Crystal record: Cs2PdF3I (Amm2)

Cs2PdF3I was modelled from Cs2PdF3Br (Amm2; itself a constructed crystal) by replacing Br by I.

Method
We optimised the atoms and lattice with plane-wave HSE06 in VASP, keeping the symmetry. For comparison we relaxed it with r2SCAN (VASP) and the machine-learned potential PET-MAD-S 1.6.

Computing times, on virtual CPUs of a shared Intel Xeon server
Method | k-points | One run
HSE06 (VASP) | 4×3×3 | not given
r2SCAN (VASP) | 6×4×4 | not given
MS2 (GPAW) | 6×4×4 | 8.6 min on 8 CPUs
DD-r2SCANH (VASP) | 4×2×2 | not given
PET-MAD-S 1.6 | n/a | under 1 s on 1 CPU
One run is the wall time to compute the 7-atom cell from scratch, at fixed geometry with those k-points, plus any analysis of its bands, orbitals and charges, which differs between methods. One run of DD-r2SCANH (VASP) leaves out the run for its permittivity. Semilocal runs correct the energies, forces and stresses of HSE06 (VASP) for a coarse k-mesh, and a single run's time leaves them out.

Spin-orbit coupling is left out of the properties listed below, though the crystal holds I. The formation energy's elemental references include the I2 molecule. The HSE06 k-mesh is coarse, which can put its gap about 0.05 eV off.

Structure
data_Cs2PdF3I
_symmetry_space_group_name_H-M 'Amm2'
_symmetry_Int_Tables_number 38
_cell_length_a 4.226
_cell_length_b 11.115
_cell_length_c 8.273
_cell_angle_alpha 90
_cell_angle_beta 90
_cell_angle_gamma 90
loop_
_atom_site_label
_atom_site_fract_x
_atom_site_fract_y
_atom_site_fract_z
F1 0.5 0 0.037
F2 0.5 0.1772 0.2742
I1 0.5 0 0.5933
Pd1 0.5 0 0.2828
Cs1 0 0.3014 0.4832

Properties
Property | Method and value
Band gap (eV) | HSE06 gives 2.58, r2SCAN gives 1.37
Formation energy (eV/atom) | HSE06 gives −2.045, r2SCAN gives −2.129, PET-MAD-S 1.6 gives −2.135
Volume per atom (Å³) | HSE06 gives 27.76, r2SCAN gives 26.62, PET-MAD-S 1.6 gives 26.37
Bulk modulus (GPa) | PET-MAD-S 1.6 gives 23

In HSE06 the gap is nearly direct; the valence edge is mainly I p. The hybrid DD-r2SCANH in the program VASP disagrees on the band gap, giving 4.11 eV.

Stability
At 0 K, PET-MAD-S 1.6 finds no imaginary vibration in a supercell of 56 atoms.